Relaxed structures from a DFT study of TaCl5 adsorbed on bare cubic TaN(100), distorted

They can include metastable forms and reference structures, such as a clean host or a free molecule. Learned potentials proposed many of the starting structures, and made any amorphous part.

A slab (5 Cl, 48 N and 49 Ta atoms), relaxed in r2SCAN+rVV10 with the first 32 atoms held:
102
Lattice="12.4087 0 0 0 12.4087 0 0 0 26" pbc="T T F"
N 0 0 5
N 3.102 0 5
N 6.204 0 5
N 9.306 0 5
Ta 1.551 1.551 5
Ta 4.653 1.551 5
Ta 7.755 1.551 5
Ta 10.858 1.551 5
N 0 3.102 5
N 3.102 3.102 5
N 6.204 3.102 5
N 9.306 3.102 5
Ta 1.551 4.653 5
Ta 4.653 4.653 5
Ta 7.755 4.653 5
Ta 10.858 4.653 5
N 0 6.204 5
N 3.102 6.204 5
N 6.204 6.204 5
N 9.306 6.204 5
Ta 1.551 7.755 5
Ta 4.653 7.755 5
Ta 7.755 7.755 5
Ta 10.858 7.755 5
N 0 9.306 5
N 3.102 9.306 5
N 6.204 9.306 5
N 9.306 9.306 5
Ta 1.551 10.858 5
Ta 4.653 10.858 5
Ta 7.755 10.858 5
Ta 10.858 10.858 5
Ta 9.16 0 7.111
N 4.586 1.381 7.1
N 10.852 1.373 7.143
N 1.605 1.748 7.104
N 7.778 1.718 7.137
Ta 9.466 3.106 7.106
N 1.597 4.483 7.098
N 10.873 4.824 7.121
N 4.693 4.854 7.053
Ta 6.421 6.204 7.145
Ta 9.149 6.205 7.134
N 4.695 7.554 7.053
N 10.874 7.582 7.121
N 1.594 7.925 7.098
Ta 9.465 9.299 7.106
N 1.605 10.659 7.104
N 7.78 10.69 7.137
N 4.585 11.027 7.1
N 10.85 11.034 7.142
Ta 2.878 -0.001 7.15
Ta 6.288 0 7.214
Ta 3.312 3.142 7.186
Ta 6.069 3.119 7.222
Ta 12.324 3.096 7.216
N 7.791 4.475 7.174
Ta 0.169 6.203 7.193
Ta 2.952 6.205 7.181
N 7.789 7.932 7.175
Ta 3.311 9.265 7.187
Ta 6.067 9.29 7.221
Ta 12.322 9.311 7.217
Ta 0.147 12.407 7.165
Ta 4.793 1.434 9.225
Ta 7.638 1.424 9.241
Ta 1.454 1.637 9.22
Ta 11.001 1.648 9.234
Ta 4.622 4.513 9.249
Ta 10.996 4.542 9.22
Ta 1.43 4.579 9.219
Ta 1.431 7.828 9.219
Ta 4.62 7.894 9.248
Ta 10.996 7.865 9.22
Ta 1.454 10.772 9.219
Ta 11 10.761 9.233
Ta 4.793 10.973 9.224
Ta 7.638 10.982 9.24
N 9.361 3.069 9.312
N 3.057 6.203 9.324
N 6.031 6.204 9.348
N 9.437 6.203 9.303
N 9.36 9.339 9.312
N 3.077 0 9.352
N 9.315 -0.001 9.351
N 3.092 3.017 9.407
Ta 7.753 4.767 9.448
Ta 7.753 7.64 9.448
N 3.091 9.392 9.409
N 12.397 0 9.547
N 6.277 3.078 9.461
N -0.001 6.204 9.536
N 6.276 9.328 9.46
N 0.023 3.092 9.907
N 0.023 9.316 9.904
N 6.204 12.407 9.97
Ta 6.476 6.203 11.526
Cl 4.64 4.501 11.725
Cl 4.639 7.904 11.725
Cl 8.185 4.482 11.828
Cl 8.185 7.925 11.828
Cl 6.36 6.201 13.932

A slab (5 Cl, 48 N and 49 Ta atoms), relaxed in r2SCAN+rVV10 with the first 32 atoms held:
102
Lattice="12.4087 0 0 0 12.4087 0 0 0 26" pbc="T T F"
N 0 0 5
N 3.102 0 5
N 6.204 0 5
N 9.306 0 5
Ta 1.551 1.551 5
Ta 4.653 1.551 5
Ta 7.755 1.551 5
Ta 10.858 1.551 5
N 0 3.102 5
N 3.102 3.102 5
N 6.204 3.102 5
N 9.306 3.102 5
Ta 1.551 4.653 5
Ta 4.653 4.653 5
Ta 7.755 4.653 5
Ta 10.858 4.653 5
N 0 6.204 5
N 3.102 6.204 5
N 6.204 6.204 5
N 9.306 6.204 5
Ta 1.551 7.755 5
Ta 4.653 7.755 5
Ta 7.755 7.755 5
Ta 10.858 7.755 5
N 0 9.306 5
N 3.102 9.306 5
N 6.204 9.306 5
N 9.306 9.306 5
Ta 1.551 10.858 5
Ta 4.653 10.858 5
Ta 7.755 10.858 5
Ta 10.858 10.858 5
Ta 6.42 0 7.146
Ta 9.149 -0.001 7.134
N 4.693 1.35 7.053
N 10.872 1.379 7.121
N 1.595 1.721 7.098
Ta 9.466 3.097 7.106
N 1.604 4.456 7.104
N 7.778 4.486 7.137
N 4.587 4.823 7.1
N 10.851 4.83 7.142
Ta 9.159 6.205 7.111
N 4.586 7.585 7.1
N 10.851 7.578 7.142
N 7.778 7.922 7.137
N 1.604 7.953 7.104
Ta 9.466 9.311 7.106
N 1.595 10.687 7.098
N 10.872 11.029 7.121
N 4.693 11.059 7.053
Ta 0.169 0 7.192
Ta 2.952 -0.001 7.181
N 7.79 1.728 7.175
Ta 3.312 3.062 7.186
Ta 6.068 3.085 7.222
Ta 12.323 3.107 7.216
Ta 0.146 6.204 7.165
Ta 2.877 6.204 7.15
Ta 6.288 6.204 7.214
Ta 3.312 9.346 7.186
Ta 6.068 9.323 7.221
Ta 12.322 9.301 7.216
N 7.789 10.68 7.175
Ta 1.43 1.625 9.219
Ta 4.62 1.69 9.248
Ta 10.996 1.662 9.219
Ta 1.454 4.569 9.22
Ta 11 4.557 9.234
Ta 4.792 4.769 9.224
Ta 7.638 4.779 9.24
Ta 4.792 7.639 9.224
Ta 7.638 7.63 9.24
Ta 1.454 7.84 9.219
Ta 11 7.852 9.233
Ta 4.62 10.718 9.248
Ta 10.996 10.746 9.219
Ta 1.43 10.784 9.219
N 3.056 0 9.324
N 6.031 0 9.348
N 9.437 0 9.302
N 9.36 3.134 9.312
N 9.36 9.274 9.312
Ta 7.753 1.437 9.448
N 3.092 3.187 9.407
N 3.076 6.204 9.353
N 9.314 6.204 9.351
N 3.091 9.222 9.407
Ta 7.753 10.972 9.448
N 12.407 0 9.534
N 6.276 3.125 9.46
N 12.397 6.204 9.548
N 6.276 9.283 9.46
N 0.023 3.112 9.905
N 0.023 9.296 9.903
N 6.204 6.204 9.969
Ta 6.474 0 11.526
Cl 4.638 1.701 11.726
Cl 4.638 10.707 11.725
Cl 8.183 1.721 11.829
Cl 8.183 10.688 11.829
Cl 6.355 0 13.932

A slab (5 Cl, 48 N and 49 Ta atoms), relaxed in r2SCAN+rVV10 with the first 32 atoms held:
102
Lattice="12.4087 0 0 0 12.4087 0 0 0 26" pbc="T T F"
N 0 0 5
N 3.102 0 5
N 6.204 0 5
N 9.306 0 5
Ta 1.551 1.551 5
Ta 4.653 1.551 5
Ta 7.755 1.551 5
Ta 10.858 1.551 5
N 0 3.102 5
N 3.102 3.102 5
N 6.204 3.102 5
N 9.306 3.102 5
Ta 1.551 4.653 5
Ta 4.653 4.653 5
Ta 7.755 4.653 5
Ta 10.858 4.653 5
N 0 6.204 5
N 3.102 6.204 5
N 6.204 6.204 5
N 9.306 6.204 5
Ta 1.551 7.755 5
Ta 4.653 7.755 5
Ta 7.755 7.755 5
Ta 10.858 7.755 5
N 0 9.306 5
N 3.102 9.306 5
N 6.204 9.306 5
N 9.306 9.306 5
Ta 1.551 10.858 5
Ta 4.653 10.858 5
Ta 7.755 10.858 5
Ta 10.858 10.858 5
N 10.838 1.406 7.125
N 1.613 1.745 7.09
N 7.769 1.689 7.058
Ta 3.339 3.098 7.142
Ta 9.47 3.153 7.089
N 1.614 4.492 7.114
N 7.735 4.482 7.108
N 4.638 4.85 7.089
Ta 2.92 6.248 7.138
Ta 9.187 6.16 7.132
N 10.85 7.606 7.126
N 7.809 7.903 7.112
N 1.519 7.959 7.085
Ta 3.282 9.26 7.124
Ta 6.041 9.286 7.133
Ta 9.447 9.357 7.124
N 1.561 10.669 7.116
N 4.612 10.988 7.079
N 10.884 11.06 7.112
Ta 2.899 12.392 7.129
Ta 9.143 12.365 7.137
Ta 0.175 0.005 7.196
N 4.619 1.368 7.178
Ta 6.043 3.072 7.203
Ta 12.344 3.114 7.232
N 10.896 4.832 7.16
Ta 0.162 6.209 7.227
N 4.637 7.568 7.193
N 7.728 10.694 7.185
Ta 6.296 6.227 7.293
Ta 12.302 9.34 7.29
Ta 6.255 12.382 7.339
Ta 1.481 1.606 9.199
Ta 7.809 1.561 9.236
Ta 11.016 1.65 9.222
Ta 1.447 4.582 9.227
Ta 4.739 4.608 9.193
Ta 7.722 4.759 9.208
Ta 1.48 7.702 9.196
Ta 7.654 7.654 9.208
Ta 10.926 7.81 9.213
Ta 10.924 10.768 9.205
N 3.048 0.009 9.27
N 3.141 3.079 9.326
Ta 11.008 4.553 9.255
N 6.21 9.223 9.349
N 3.088 9.253 9.28
N 9.296 9.302 9.331
Ta 4.658 10.813 9.337
N 9.374 12.407 9.343
N 9.356 3.132 9.368
N 3.061 6.146 9.353
N 9.347 6.204 9.401
Ta 1.435 10.833 9.398
N 12.357 0.026 9.493
Ta 4.866 1.317 9.463
N 6.269 3.119 9.477
Ta 4.748 7.621 9.456
Ta 7.594 11.027 9.45
N 12.372 6.189 9.609
N 0.01 9.241 9.647
N 6.223 6.112 9.71
N 0.051 3.092 9.898
N 6.82 0.536 10.532
Ta 5.673 11.816 11.645
Cl 1.627 10.943 11.75
Cl 4.506 7.726 11.79
Cl 4.337 1.45 11.907
Cl 7.716 10.466 11.895
Cl 4.896 11.014 13.696

The free adsorbate (5 Cl and 1 Ta atoms), relaxed in r2SCAN+rVV10:
6
pbc="F F F"
Ta 0 0 0.006
Cl -1.562 -1.579 -0.605
Cl -0.064 0 2.235
Cl 1.594 1.579 -0.515
Cl -1.563 1.579 -0.605
Cl 1.595 -1.579 -0.515

A slab (5 Cl, 48 N and 49 Ta atoms), relaxed in rev-vdW-DF2 with the first 32 atoms held:
102
Lattice="12.4534 0 0 0 12.4534 0 0 0 26.0936" pbc="T T F"
N 0 0 5.018
N 3.113 0 5.018
N 6.226 0 5.018
N 9.339 0 5.018
Ta 1.557 1.557 5.018
Ta 4.67 1.557 5.018
Ta 7.783 1.557 5.018
Ta 10.897 1.557 5.018
N 0 3.113 5.018
N 3.113 3.113 5.018
N 6.226 3.113 5.018
N 9.339 3.113 5.018
Ta 1.557 4.67 5.018
Ta 4.67 4.67 5.018
Ta 7.783 4.67 5.018
Ta 10.897 4.67 5.018
N 0 6.226 5.018
N 3.113 6.226 5.018
N 6.226 6.226 5.018
N 9.339 6.226 5.018
Ta 1.557 7.783 5.018
Ta 4.67 7.783 5.018
Ta 7.783 7.783 5.018
Ta 10.897 7.783 5.018
N 0 9.339 5.018
N 3.113 9.339 5.018
N 6.226 9.339 5.018
N 9.339 9.339 5.018
Ta 1.557 10.897 5.018
Ta 4.67 10.897 5.018
Ta 7.783 10.897 5.018
Ta 10.897 10.897 5.018
N 4.696 1.373 7.097
N 10.899 1.39 7.146
N 1.591 1.724 7.142
Ta 9.494 3.117 7.15
N 1.592 4.483 7.146
N 4.636 4.836 7.144
N 4.636 7.617 7.144
N 1.592 7.971 7.146
Ta 9.493 9.336 7.149
N 1.591 10.729 7.142
N 4.696 11.08 7.097
N 10.899 11.063 7.146
Ta 0.146 0 7.225
Ta 2.973 -0.001 7.201
Ta 6.414 0 7.181
Ta 9.179 -0.001 7.176
N 7.817 1.729 7.188
Ta 3.306 3.092 7.199
Ta 12.359 3.115 7.244
N 7.801 4.509 7.163
N 10.9 4.842 7.164
Ta 0.136 6.227 7.21
Ta 2.924 6.227 7.173
Ta 6.326 6.226 7.249
Ta 9.208 6.227 7.156
N 10.9 7.612 7.164
N 7.801 7.944 7.163
Ta 12.358 9.338 7.244
Ta 3.305 9.361 7.199
N 7.817 10.724 7.188
Ta 6.105 3.091 7.252
Ta 6.105 9.362 7.252
Ta 1.453 1.59 9.26
Ta 11.006 1.646 9.252
Ta 4.641 1.686 9.303
Ta 1.487 4.633 9.26
Ta 11.017 4.612 9.266
Ta 4.78 4.751 9.263
Ta 7.697 4.775 9.273
Ta 4.78 7.701 9.263
Ta 7.697 7.678 9.273
Ta 1.488 7.82 9.26
Ta 11.017 7.841 9.266
Ta 4.642 10.767 9.303
Ta 11.006 10.808 9.252
Ta 1.453 10.864 9.259
N 3.067 0 9.386
N 6.07 0 9.388
N 9.453 0 9.362
N 9.378 3.146 9.362
N 3.101 3.184 9.439
N 3.089 6.227 9.433
N 9.367 6.227 9.417
N 3.101 9.269 9.439
N 9.378 9.307 9.362
Ta 7.77 1.467 9.462
N 6.29 3.146 9.506
N 6.29 9.307 9.506
Ta 7.77 10.987 9.462
N 12.446 0 9.595
N -0.001 6.227 9.622
N 0.032 3.128 9.799
N 0.032 9.326 9.797
N 6.218 6.226 9.868
Ta 6.464 0 11.581
Cl 4.64 1.709 11.786
Cl 4.64 10.744 11.786
Cl 8.175 1.725 11.865
Cl 8.176 10.728 11.865
Cl 6.362 0 13.987

A slab (5 Cl, 48 N and 49 Ta atoms), relaxed in vdW-DF2 with the first 32 atoms held:
102
Lattice="12.7711 0 0 0 12.7711 0 0 0 26.7592" pbc="T T F"
N 0 0 5.146
N 3.193 0 5.146
N 6.385 0 5.146
N 9.578 0 5.146
Ta 1.596 1.596 5.146
Ta 4.789 1.596 5.146
Ta 7.981 1.596 5.146
Ta 11.175 1.596 5.146
N 0 3.193 5.146
N 3.193 3.193 5.146
N 6.385 3.193 5.146
N 9.578 3.193 5.146
Ta 1.596 4.789 5.146
Ta 4.789 4.789 5.146
Ta 7.981 4.789 5.146
Ta 11.175 4.789 5.146
N 0 6.385 5.146
N 3.193 6.385 5.146
N 6.385 6.385 5.146
N 9.578 6.385 5.146
Ta 1.596 7.981 5.146
Ta 4.789 7.981 5.146
Ta 7.981 7.981 5.146
Ta 11.175 7.981 5.146
N 0 9.578 5.146
N 3.193 9.578 5.146
N 6.385 9.578 5.146
N 9.578 9.578 5.146
Ta 1.596 11.175 5.146
Ta 4.789 11.175 5.146
Ta 7.981 11.175 5.146
Ta 11.175 11.175 5.146
N 4.843 1.386 7.257
N 11.181 1.431 7.346
N 1.664 1.759 7.324
Ta 9.727 3.192 7.315
N 1.666 4.591 7.329
N 4.711 4.962 7.315
Ta 9.44 6.386 7.323
N 4.711 7.808 7.315
N 1.666 8.18 7.329
Ta 9.726 9.579 7.315
N 1.663 11.011 7.324
N 11.181 11.34 7.346
N 4.843 11.384 7.257
Ta 0.171 0 7.392
Ta 3.04 -0.001 7.395
Ta 6.618 0 7.383
Ta 9.409 -0.001 7.352
N 8.013 1.782 7.392
Ta 3.424 3.149 7.395
Ta 6.241 3.18 7.442
N 8.011 4.626 7.377
N 11.167 4.962 7.38
Ta 0.155 6.385 7.382
Ta 2.943 6.386 7.36
N 11.167 7.809 7.38
N 8.011 8.145 7.377
Ta 3.424 9.621 7.395
Ta 6.24 9.59 7.442
N 8.012 10.989 7.392
Ta 12.707 3.2 7.465
Ta 6.462 6.385 7.463
Ta 12.706 9.571 7.465
N 3.154 0 9.543
Ta 1.437 1.69 9.529
Ta 11.337 1.721 9.522
Ta 4.758 1.759 9.524
Ta 1.481 4.668 9.533
Ta 4.947 4.931 9.523
Ta 7.84 4.937 9.55
Ta 4.947 7.839 9.523
Ta 7.84 7.834 9.55
Ta 1.481 8.103 9.533
Ta 4.758 11.011 9.524
Ta 11.337 11.05 9.522
Ta 1.437 11.081 9.529
N 9.716 0 9.566
N 9.668 3.21 9.573
Ta 11.345 4.65 9.553
N 3.184 6.385 9.58
N 9.543 6.386 9.6
Ta 11.345 8.121 9.553
N 9.667 9.561 9.572
N 6.196 0 9.654
N 6.469 3.211 9.727
N 3.176 3.264 9.656
N 3.176 9.507 9.656
N 6.469 9.56 9.727
N 0.007 0 9.792
Ta 7.995 1.46 9.76
N 12.754 6.386 9.785
Ta 7.996 11.311 9.76
N 0.022 3.199 10.272
N 6.382 6.385 10.304
N 0.023 9.572 10.271
Ta 6.683 0 11.899
Cl 4.784 1.749 12.069
Cl 4.784 11.021 12.069
Cl 8.45 1.772 12.202
Cl 8.45 10.998 12.202
Cl 6.558 0 14.352
